Relaxed structures from a DFT study of interstitial Au in SiC (P63mc)

They can include metastable forms and reference structures, such as a clean host or a free molecule. Learned potentials proposed many of the starting structures, and made any amorphous part.

A periodic cell (AuC80Si80, charge +1), relaxed in HSE06:
161
Lattice="-6.1558 10.6622 0 7.6948 -2.6655 -10.0772 -12.3116 -5.3311 0" pbc="T T T"
Si 1.681 -2.678 -10.074
Si 0.019 0.031 -10.066
Si 3.075 0.001 -10.074
Si 6.111 -0.01 -10.073
Si -3.12 0.088 -10.071
Si -7.676 2.659 -10.074
Si -4.611 2.683 -10.071
Si 1.51 2.672 -10.074
Si 4.508 2.666 -10.071
Si -3.035 5.318 -10.075
Si -3.11 -5.492 -10.024
Si 0.115 -5.407 -10.032
Si -4.908 -2.518 -10.04
Si -0.934 -2.8 -9.829
C -6.161 -5.33 -8.193
C -3.068 -5.346 -8.178
C -7.713 -2.666 -8.185
C 1.571 -2.677 -8.179
C 4.632 -2.668 -8.19
C -4.644 -2.646 -8.188
C -9.234 0.003 -8.19
C -6.157 0.006 -8.192
C -3.068 -0.009 -8.185
C 0.014 0 -8.182
C 3.081 -0.004 -8.186
C -10.768 2.666 -8.192
C -7.686 2.668 -8.188
C -4.605 2.661 -8.181
C -1.535 2.655 -8.19
C 1.535 2.666 -8.184
C -6.119 5.314 -8.153
C -3.062 5.323 -8.186
C 0.006 5.326 -8.189
C -1.444 -2.681 -8.083
Si -4.628 -6.221 -7.559
Si -6.173 -3.557 -7.554
Si -3.074 -3.552 -7.581
Si -7.699 -0.884 -7.559
Si 4.619 -0.893 -7.554
Si -9.227 1.778 -7.561
Si -6.148 1.778 -7.553
Si -3.07 1.77 -7.551
Si 0.005 1.78 -7.55
Si 3.069 1.774 -7.551
Si -1.531 4.432 -7.562
Si 1.543 4.442 -7.555
Si 0.007 7.103 -7.56
Si 0.08 -3.594 -7.462
Si -4.619 -0.872 -7.55
Si -1.517 -0.87 -7.539
Si 1.553 -0.891 -7.547
Si -7.673 4.431 -7.54
Si -4.586 4.422 -7.531
Si -3.046 7.096 -7.545
C -7.691 -6.219 -5.663
C -9.232 -3.555 -5.66
C -6.149 -3.554 -5.674
C -3.069 -3.549 -5.685
C -10.772 -0.887 -5.66
C -7.695 -0.885 -5.663
C -4.613 -0.886 -5.662
C -1.531 -0.887 -5.655
C 1.546 -0.894 -5.655
C -12.308 1.779 -5.672
C -9.231 1.785 -5.669
C -6.154 1.775 -5.66
C -3.079 1.769 -5.663
C 0.003 1.775 -5.658
C -7.688 4.443 -5.654
C -1.547 4.432 -5.677
C -10.772 4.461 -5.684
C -3.065 7.104 -5.655
C -4.609 4.432 -5.648
C -6.125 7.094 -5.608
Si -7.681 -2.668 -5.062
Si -10.771 2.691 -5.078
Si -1.546 2.659 -5.05
Si -0.017 5.325 -5.066
Si -9.226 -5.331 -5.036
Si -6.154 -5.325 -5.044
Si -10.769 -2.664 -5.04
Si -4.61 -2.665 -5.049
Si -1.529 -2.667 -5.038
Si -9.236 0.01 -5.039
Si -6.153 -0.002 -5.04
Si -3.074 -0.003 -5.036
Si 0.007 -0.001 -5.035
Si -13.841 2.668 -5.037
Si -7.692 2.663 -5.036
Si -4.614 2.657 -5.033
Si -9.23 5.336 -5.048
Si -6.145 5.314 -5.014
Si -3.076 5.324 -5.036
Si -4.593 7.996 -5.014
C -7.653 -2.678 -3.185
C -4.6 -2.669 -3.159
C -12.363 -0.008 -3.196
C -3.072 -0.007 -3.151
C -10.778 2.738 -3.215
C -1.562 2.653 -3.168
C -12.308 5.344 -3.16
C -9.23 5.337 -3.159
C -3.1 5.328 -3.154
C -7.688 7.994 -3.152
C -9.225 -5.326 -3.147
C -10.765 -2.667 -3.142
C -9.254 0.024 -3.133
C -6.149 -0.005 -3.149
C 0.003 -0.002 -3.15
C -13.849 2.675 -3.147
C -7.694 2.664 -3.144
C -4.622 2.659 -3.146
C -6.162 5.323 -3.138
C -4.61 7.999 -3.135
Si -12.351 -1.791 -2.561
Si -9.169 -1.813 -2.58
Si -10.888 1 -2.618
Si -10.77 -4.451 -2.531
Si -7.68 -4.442 -2.522
Si -6.13 -1.783 -2.527
Si -3.067 -1.781 -2.521
Si -13.889 0.897 -2.532
Si -7.686 0.888 -2.532
Si -4.603 0.885 -2.525
Si -1.539 0.884 -2.523
Si -15.388 3.561 -2.513
Si -12.317 3.58 -2.518
Si -9.233 3.562 -2.531
Si -6.157 3.552 -2.512
Si -3.091 3.554 -2.522
Si -10.767 6.22 -2.524
Si -7.698 6.218 -2.519
Si -4.633 6.219 -2.514
Si -6.154 8.883 -2.519
C -11.291 1.231 -0.804
C -12.401 -1.805 -0.655
Au -10.526 -0.582 -0.65
C -10.775 -4.504 -0.638
C -9.058 -1.969 -0.643
C -6.101 -1.789 -0.622
C -14.061 0.938 -0.643
C -7.518 0.933 -0.632
C -4.547 0.895 -0.63
C -1.526 0.886 -0.628
C -9.229 3.546 -0.631
C -15.41 3.572 -0.623
C -12.346 3.627 -0.622
C -6.152 3.565 -0.619
C -3.104 3.559 -0.625
C -13.826 6.203 -0.622
C -10.763 6.217 -0.626
C -7.712 6.217 -0.626
C -4.682 6.23 -0.623
C -9.213 8.882 -0.626
C -6.165 8.876 -0.626
Si -3.04 -0.01 0
Si -13.881 2.708 -0.007
Si -9.233 5.326 -0.002
Si -7.69 7.986 0
Si -4.629 8.001 0
Si -6.167 10.636 -0.001

A periodic cell (AuC80Si80), relaxed in HSE06:
161
Lattice="-6.1558 10.6622 0 7.6948 -2.6655 -10.0772 -12.3116 -5.3311 0" pbc="T T T"
Si -7.697 -2.646 -10.062
Si -10.753 2.655 -10.056
Si 1.537 -2.665 -10.028
Si 4.623 -2.665 -10.014
Si 3.08 0.007 -10.014
C -6.156 -5.331 -8.194
C -3.085 -5.332 -8.196
C -7.698 -2.665 -8.19
C -4.623 -2.673 -8.199
C -1.547 -2.681 -8.205
C -9.243 0.003 -8.201
C -6.159 0.002 -8.194
C -3.072 -0.001 -8.172
C 0.018 -0.001 -8.213
C -10.766 2.663 -8.176
C -7.699 2.666 -8.193
C -4.613 2.675 -8.17
C -1.546 2.663 -8.162
C 1.539 2.668 -8.191
C -6.174 5.336 -8.206
C 0 5.335 -8.19
C -3.07 5.35 -8.211
C 1.51 -2.681 -8.138
C 4.653 -2.675 -8.134
C 3.086 0.036 -8.135
Si -4.617 -6.22 -7.555
Si -6.161 -3.555 -7.559
Si -3.082 -3.557 -7.564
Si -7.712 -0.892 -7.576
Si -4.627 -0.901 -7.578
Si -1.504 -0.911 -7.609
Si 1.551 -0.891 -7.554
Si -9.232 1.774 -7.554
Si -6.169 1.778 -7.574
Si -3.085 1.774 -7.571
Si 0.012 1.767 -7.576
Si -7.7 4.443 -7.564
Si 1.535 4.443 -7.564
Si -4.62 4.488 -7.609
Si -1.542 4.461 -7.574
Si -3.074 7.123 -7.553
Si -0.014 -3.56 -7.545
Si 4.622 -0.884 -7.543
Si 3.077 1.791 -7.532
Si 0.014 7.104 -7.528
C -7.68 -6.211 -5.653
C -6.16 -3.555 -5.665
C -3.079 -3.556 -5.667
C -10.783 -0.89 -5.669
C -7.722 -0.901 -5.715
C -4.623 -0.908 -5.684
C -1.463 -0.933 -5.738
C 1.559 -0.888 -5.662
C -9.237 1.773 -5.662
C -6.175 1.784 -5.682
C 0.017 1.761 -5.675
C -10.77 4.444 -5.661
C -7.697 4.444 -5.667
C -4.619 4.533 -5.737
C -1.545 4.468 -5.673
C -6.159 7.107 -5.653
C -3.064 7.127 -5.66
C -9.236 -3.547 -5.648
C -12.299 1.776 -5.641
C -3.089 1.772 -5.559
Si -3.012 -0.178 -5.164
Si -4.737 2.813 -5.165
Si -6.192 -0.019 -5.067
Si 0.033 -0.015 -5.051
Si -1.445 2.72 -5.095
Si -9.219 -5.329 -5.035
Si -6.148 -5.327 -5.032
Si -10.767 -2.66 -5.036
Si -7.701 -2.662 -5.034
Si -4.624 -2.68 -5.037
Si -1.533 -2.688 -5.037
Si -12.305 0.005 -5.031
Si -9.241 -0.006 -5.041
Si -13.837 2.68 -5.033
Si -10.766 2.668 -5.029
Si -7.712 2.667 -5.035
Si -9.235 5.331 -5.038
Si -6.173 5.35 -5.037
Si -3.076 5.371 -5.05
Si -4.611 8 -5.042
Si -3.278 1.662 -3.637
C -6.437 -0.159 -3.294
C -2.806 -0.072 -3.303
C -4.543 2.939 -3.304
C -10.795 -2.681 -3.151
C -4.623 -2.65 -3.153
C -9.304 -0.006 -3.154
C 0.099 -0.024 -3.159
C -1.626 2.616 -3.174
C -7.689 2.654 -3.152
C -3.053 5.433 -3.158
C -4.609 7.999 -3.154
C -9.21 -5.346 -3.148
C -7.731 -2.715 -3.15
C -12.345 -0.003 -3.146
C -13.829 2.696 -3.146
C -10.768 2.667 -3.143
C -12.293 5.342 -3.145
C -9.229 5.333 -3.148
C -6.158 5.334 -3.148
C -7.691 7.995 -3.148
Si -10.716 -4.451 -2.513
Si -7.69 -4.459 -2.517
Si -12.305 -1.77 -2.529
Si -9.248 -1.783 -2.526
Si -6.208 -1.791 -2.534
Si -3.08 -1.771 -2.526
Si -1.372 0.788 -2.458
Si -13.833 0.944 -2.511
Si -10.799 0.888 -2.516
Si -7.74 0.853 -2.536
Si -6.154 3.549 -2.525
Si -15.382 3.555 -2.521
Si -12.294 3.572 -2.515
Si -9.225 3.553 -2.518
Si -3.081 3.751 -2.459
Si -10.763 6.232 -2.518
Si -7.693 6.221 -2.516
Si -4.632 6.245 -2.517
Si -6.139 8.862 -2.517
Au -4.881 0.739 -2.306
C -10.766 -4.447 -0.622
C -12.326 -1.784 -0.644
C -9.248 -1.782 -0.637
C -6.172 -1.775 -0.627
C -13.853 0.899 -0.622
C -10.783 0.889 -0.62
C -7.705 0.875 -0.628
C -1.523 0.877 -0.612
C -15.389 3.554 -0.627
C -12.305 3.562 -0.618
C -9.228 3.555 -0.621
C -6.137 3.55 -0.635
C -3.081 3.573 -0.615
C -13.847 6.215 -0.618
C -10.767 6.228 -0.621
C -7.697 6.22 -0.616
C -4.619 6.224 -0.626
C -9.228 8.906 -0.635
C -6.154 8.886 -0.627
C -4.596 0.901 -0.279
Si -10.775 -2.67 -0.008
Si -7.704 -2.661 -0.014
Si -12.319 0 -0.007
Si -9.237 -0.009 -0.013
Si -13.848 2.675 -0.003
Si -10.769 2.669 -0.004
Si -7.681 2.652 -0.026
Si -1.541 2.665 -0.002
Si -15.384 5.329 -0.001
Si -12.304 5.338 -0.002
Si -9.237 5.33 0.001
Si -6.154 5.328 -0.005
Si -10.777 8.019 -0.024
Si -7.698 8.003 -0.004
Si -4.618 8 -0.004

A periodic cell (AuC80Si80, charge -1), relaxed in HSE06:
161
Lattice="-6.1558 10.6622 0 7.6948 -2.6655 -10.0772 -12.3116 -5.3311 0" pbc="T T T"
Si 1.657 -2.691 -10.07
Si 0.019 0.034 -10.073
Si 3.074 0 -10.076
Si -4.635 2.708 -10.073
Si 1.517 2.678 -10.076
Si 4.529 2.668 -10.075
Si 0.053 -5.244 -10.014
Si -0.662 -2.863 -9.643
C -6.16 -5.331 -8.201
C -3.069 -5.346 -8.201
C -7.712 -2.664 -8.188
C -4.64 -2.651 -8.201
C 4.637 -2.668 -8.189
C -9.236 0.002 -8.193
C -6.158 0.006 -8.194
C -3.076 0.003 -8.189
C 0.011 0.006 -8.18
C 3.083 0.005 -8.187
C -10.773 2.659 -8.19
C -7.693 2.664 -8.19
C -4.607 2.663 -8.18
C -1.541 2.66 -8.193
C 1.533 2.67 -8.187
C -3.071 5.329 -8.186
C 0 5.325 -8.189
C 1.602 -2.654 -8.149
C -6.13 5.287 -8.12
C -1.481 -2.629 -7.998
Si -4.618 -6.216 -7.571
Si -6.164 -3.554 -7.568
Si -3.067 -3.545 -7.587
Si -7.697 -0.883 -7.565
Si -4.617 -0.879 -7.562
Si 4.619 -0.89 -7.559
Si -9.228 1.778 -7.565
Si -6.152 1.783 -7.559
Si -3.08 1.774 -7.557
Si -0.003 1.779 -7.559
Si 3.07 1.777 -7.557
Si -1.541 4.435 -7.564
Si 1.54 4.444 -7.559
Si 0.006 7.104 -7.559
Si 0.071 -3.597 -7.494
Si -1.534 -0.858 -7.521
Si 1.557 -0.887 -7.54
Si -7.68 4.432 -7.546
Si -4.603 4.422 -7.532
Si -3.045 7.106 -7.539
C -7.695 -6.218 -5.663
C -9.236 -3.553 -5.668
C -6.15 -3.556 -5.685
C -3.075 -3.557 -5.683
C -10.774 -0.886 -5.668
C -7.695 -0.885 -5.672
C -4.614 -0.887 -5.668
C -12.31 1.778 -5.67
C -9.234 1.782 -5.672
C -6.157 1.778 -5.663
C -3.085 1.773 -5.662
C -0.01 1.775 -5.672
C -7.695 4.444 -5.653
C -1.549 4.433 -5.676
C -10.776 4.458 -5.687
C -1.537 -0.87 -5.635
C 1.541 -0.886 -5.646
C -4.607 4.434 -5.642
C -6.121 7.095 -5.608
C -3.062 7.102 -5.645
Si -7.682 -2.668 -5.067
Si -4.608 -2.669 -5.056
Si -1.528 -2.668 -5.051
Si -10.772 2.688 -5.074
Si 1.525 2.661 -5.06
Si -0.016 5.324 -5.063
Si -9.23 -5.326 -5.03
Si -6.156 -5.324 -5.044
Si -9.234 0.007 -5.036
Si -6.154 0 -5.041
Si -3.079 0.001 -5.031
Si 0 0.004 -5.029
Si -13.842 2.668 -5.032
Si -7.696 2.667 -5.037
Si -4.619 2.66 -5.031
Si -1.549 2.66 -5.047
Si -9.235 5.336 -5.047
Si -6.149 5.322 -5.019
Si -3.077 5.325 -5.03
Si -4.6 7.996 -5.015
C -10.803 -2.684 -3.19
C -7.658 -2.676 -3.202
C -4.603 -2.67 -3.172
C -12.359 -0.009 -3.197
C -6.151 -0.002 -3.156
C -10.779 2.725 -3.212
C -7.698 2.664 -3.151
C -1.56 2.657 -3.162
C -12.314 5.345 -3.159
C -9.236 5.334 -3.157
C -7.695 7.991 -3.156
C -9.228 -5.321 -3.142
C -9.25 0.007 -3.143
C -3.08 -0.005 -3.147
C -0.005 -0.007 -3.148
C -13.849 2.675 -3.143
C -4.626 2.66 -3.143
C -6.164 5.323 -3.138
C -3.097 5.329 -3.148
C -4.61 8.002 -3.132
Si -9.22 -1.864 -2.596
Si -10.877 0.978 -2.596
Si -10.782 -4.455 -2.522
Si -7.685 -4.426 -2.495
Si -12.337 -1.782 -2.549
Si -6.135 -1.783 -2.536
Si -3.074 -1.783 -2.523
Si -13.88 0.895 -2.521
Si -7.691 0.887 -2.513
Si -4.611 0.885 -2.512
Si -1.542 0.883 -2.521
Si -15.387 3.566 -2.507
Si -12.315 3.58 -2.512
Si -9.237 3.556 -2.529
Si -6.163 3.552 -2.508
Si -3.092 3.553 -2.518
Si -10.773 6.222 -2.524
Si -7.703 6.217 -2.521
Si -4.632 6.22 -2.513
Si -6.162 8.878 -2.519
C -9.226 -2.217 -0.776
C -11.265 1.209 -0.804
C -12.372 -1.787 -0.65
C -6.075 -1.788 -0.659
C -10.819 -4.547 -0.632
Au -10.257 -0.491 -0.565
C -14.022 0.919 -0.633
C -4.545 0.897 -0.624
C -1.528 0.881 -0.627
C -7.498 0.993 -0.644
C -9.239 3.548 -0.631
C -15.404 3.572 -0.62
C -12.351 3.641 -0.618
C -6.146 3.583 -0.616
C -3.101 3.559 -0.625
C -13.828 6.248 -0.604
C -10.767 6.218 -0.627
C -7.717 6.21 -0.625
C -4.67 6.233 -0.623
C -9.215 8.881 -0.626
C -6.177 8.855 -0.626
Si -10.809 -2.822 -0.006
Si -3.047 -0.007 -0.001
Si -12.521 0.095 -0.001
Si -13.872 2.697 -0.009
Si -10.829 2.745 -0.004
Si -1.569 2.658 -0.009
Si -15.371 5.347 -0.006
Si -9.245 5.322 -0.006
Si -10.745 7.986 -0.007
Si -7.701 7.978 -0.001
Si -4.625 8.004 -0.004
Si -6.179 10.613 -0.001

A periodic cell (AuC80Si80, net moment 1 μB), relaxed in HSE06:
161
Lattice="-6.1558 10.6622 0 7.6948 -2.6655 -10.0772 -12.3116 -5.3311 0" pbc="T T T"
Si -4.61 -2.658 -10.069
Si 4.626 -2.664 -10.064
Si -9.213 -0.019 -10.075
Si 3.015 0.005 -10.076
Si -7.68 2.667 -10.068
Si -0.019 5.273 -10.074
Si 5.964 0.113 -10.013
Si 1.544 7.773 -10.011
Au -2.726 -5.132 -9.771
C -6.179 -5.324 -8.173
C -7.694 -2.666 -8.19
C -4.613 -2.675 -8.181
C -1.529 -2.663 -8.181
C 1.545 -2.666 -8.192
C 4.627 -2.662 -8.19
C -9.23 0 -8.188
C -6.155 0 -8.189
C -3.085 -0.009 -8.197
C -0.005 0.005 -8.19
C 3.065 -0.001 -8.191
C -10.776 2.64 -8.171
C -7.698 2.673 -8.181
C -4.622 2.669 -8.193
C -1.547 2.658 -8.192
C 1.537 2.667 -8.195
C -6.143 5.334 -8.176
C -3.067 5.331 -8.19
C -0.004 5.318 -8.19
C -3.105 -5.35 -7.79
Si 0.002 -3.555 -7.552
Si -7.69 -0.887 -7.557
Si -4.62 -0.894 -7.557
Si -1.543 -0.895 -7.566
Si 1.529 -0.893 -7.565
Si -6.159 1.778 -7.557
Si -3.091 1.767 -7.573
Si -0.003 1.777 -7.566
Si 3.074 1.779 -7.564
Si -4.614 4.448 -7.556
Si -1.544 4.434 -7.562
Si 1.541 4.439 -7.562
Si -3.08 7.105 -7.561
Si -4.64 -6.235 -7.501
Si -6.151 -3.544 -7.541
Si -3.074 -3.545 -7.489
Si 4.599 -0.889 -7.548
Si -9.22 1.775 -7.54
Si -7.68 4.44 -7.487
Si -0.007 7.09 -7.548
C -7.697 -6.226 -5.669
C -9.233 -3.557 -5.674
C -6.146 -3.56 -5.659
C -10.772 -0.887 -5.673
C -7.695 -0.89 -5.669
C -4.624 -0.891 -5.661
C -1.551 -0.892 -5.678
C 1.537 -0.894 -5.676
C -12.318 1.775 -5.669
C -9.234 1.787 -5.66
C -6.16 1.771 -5.663
C -3.095 1.767 -5.685
C -0.003 1.776 -5.674
C -4.609 4.441 -5.659
C -1.541 4.441 -5.675
C -6.156 7.106 -5.653
C -3.077 7.107 -5.666
C -3.078 -3.52 -5.604
C -10.815 4.416 -5.614
C -7.659 4.425 -5.6
Si -7.685 -2.671 -5.052
Si -9.232 0.01 -5.052
Si -3.084 -0.005 -5.052
Si -0.014 -0.015 -5.084
Si 3.082 -0.007 -5.067
Si -1.562 2.658 -5.085
Si 1.541 2.666 -5.053
Si -9.237 5.326 -5.053
Si -0.002 5.336 -5.066
Si -6.165 -5.336 -5.018
Si -4.615 -2.659 -5.016
Si -1.539 -2.661 -5.026
Si -6.159 -0.002 -5.037
Si -10.783 2.657 -5.019
Si -7.689 2.661 -5.017
Si -4.625 2.662 -5.048
Si -6.144 5.329 -5.018
Si -3.076 5.33 -5.043
Si -4.618 7.994 -5.043
Si -1.541 7.994 -5.039
C -9.204 -5.351 -3.191
C -10.764 -2.662 -3.152
C -7.675 -2.676 -3.186
C -12.315 0.032 -3.191
C -9.232 0.019 -3.185
C -3.077 -0.001 -3.153
C -0.017 -0.043 -3.213
C -13.849 2.666 -3.152
C -4.634 2.662 -3.157
C -1.587 2.668 -3.215
C -9.24 5.324 -3.151
C -3.077 5.335 -3.151
C -4.609 7.995 -3.15
C -4.615 -2.663 -3.135
C -6.157 -0.002 -3.146
C -10.777 2.657 -3.139
C -7.7 2.661 -3.138
C -12.316 5.333 -3.137
C -6.149 5.335 -3.133
C -7.694 7.987 -3.142
Si -10.766 -4.522 -2.637
Si -9.189 -1.754 -2.561
Si -12.379 -1.735 -2.638
Si -1.52 0.898 -2.59
Si -7.693 -4.433 -2.526
Si -6.151 -1.78 -2.511
Si -3.071 -1.779 -2.521
Si -13.85 0.895 -2.52
Si -10.765 0.881 -2.526
Si -7.695 0.891 -2.51
Si -4.618 0.888 -2.526
Si -9.24 3.55 -2.518
Si -15.381 3.55 -2.519
Si -12.311 3.554 -2.516
Si -6.169 3.555 -2.518
Si -3.108 3.557 -2.542
Si -10.771 6.219 -2.517
Si -7.704 6.207 -2.521
Si -4.614 6.222 -2.516
Si -6.16 8.859 -2.534
Si -12.056 -3.408 -0.898
C -10.83 -4.749 -0.752
C -12.607 -1.677 -0.753
C -8.926 -1.604 -0.779
C -6.083 -1.775 -0.62
C -13.849 0.899 -0.622
C -10.765 0.872 -0.632
C -7.652 0.945 -0.619
C -4.588 0.898 -0.627
C -1.442 0.942 -0.635
C -9.251 3.544 -0.624
C -15.377 3.552 -0.621
C -12.313 3.556 -0.624
C -6.181 3.572 -0.626
C -3.195 3.579 -0.64
C -13.855 6.233 -0.632
C -10.769 6.224 -0.622
C -7.716 6.187 -0.626
C -4.618 6.222 -0.624
C -6.184 8.77 -0.634
C -9.194 8.901 -0.624
Si -7.638 -2.639 -0.011
Si -15.4 0.023 0
Si -9.18 0.029 -0.013
Si -6.142 -0.001 -0.004
Si -13.846 2.668 0.001
Si -10.782 2.652 -0.007
Si -7.701 2.688 -0.001
Si -12.317 5.338 -0.005
Si -9.25 5.311 -0.002
Si -6.161 5.334 -0.004
Si -10.74 8.003 0
